Relaxed surfaces of AlSb (F-43m)

Miller indices refer to the conventional cell with roughly a = 6.1 Å. A slab's termination, or an adsorbate's site, needn't be the most stable one. Unless it was free, the lattice is the bulk crystal's, which may come from another functional.

A (210) slab (22 Al and 22 Sb atoms), relaxed in r2SCAN+rVV10:
44
Lattice="6.1584 0 0 0 13.7706 0 0 0 29.4276" pbc="T T F"
Sb 5.266 2.719 7.347
Sb 4.717 11.653 8.179
Al 5.903 0.3 8.398
Sb 1.244 4.581 8.444
Al 1.796 7.388 8.603
Al 3.273 2.893 9.208
Al 0.032 9.516 9.187
Sb 4.394 7.491 9.712
Sb 1.86 0.69 9.906
Al 3.325 12.259 10.424
Al 6.054 5.49 10.604
Sb 1.601 10.324 11.232
Sb 4.644 3.424 11.424
Al 0.155 1.361 11.942
Al 3.117 8.255 11.936
Sb 1.535 6.215 12.628
Sb 4.703 13.078 12.59
Al 0.061 11.029 13.303
Al 3.072 4.154 13.419
Sb 4.668 8.944 13.978
Sb 1.603 2.046 14.073
Al 3.203 0 14.714
Al 0.022 6.885 14.714
Sb 4.668 4.827 15.449
Sb 1.603 11.724 15.355
Al 3.072 9.616 16.009
Al 0.061 2.741 16.125
Sb 4.703 0.692 16.838
Sb 1.535 7.555 16.799
Al 3.117 5.515 17.491
Al 0.155 12.41 17.486
Sb 4.644 10.346 18.003
Sb 1.601 3.447 18.195
Al 6.054 8.281 18.823
Al 3.325 1.512 19.003
Sb 1.86 13.081 19.521
Sb 4.394 6.28 19.715
Al 0.032 4.255 20.24
Al 3.273 10.878 20.219
Al 1.796 6.382 20.825
Sb 1.244 9.19 20.983
Al 5.903 13.47 21.03
Sb 4.717 2.118 21.249
Sb 5.266 11.052 22.081

A (110) slab (10 Al and 10 Sb atoms), relaxed in r2SCAN+rVV10 with the first 4 atoms held:
20
Lattice="4.3546 0 0 0 6.1584 0 0 0 33.8759" pbc="T T F"
Al 0 0 15.849
Sb 2.177 1.54 15.849
Al 2.177 3.079 18.027
Sb 0 4.619 18.027
Sb 2.177 1.726 6.874
Al 0 0.459 7.67
Al 2.177 3.03 9.219
Sb 0 4.581 9.343
Sb 2.177 1.545 11.465
Al 0 6.152 11.517
Al 2.177 3.068 13.659
Sb 0 4.608 13.684
Sb 2.177 1.529 20.192
Al 0 6.147 20.217
Al 2.177 3.073 22.359
Sb 0 4.625 22.411
Sb 2.177 1.502 24.532
Al 0 6.109 24.657
Al 2.177 3.538 26.206
Sb 0 4.805 27.001
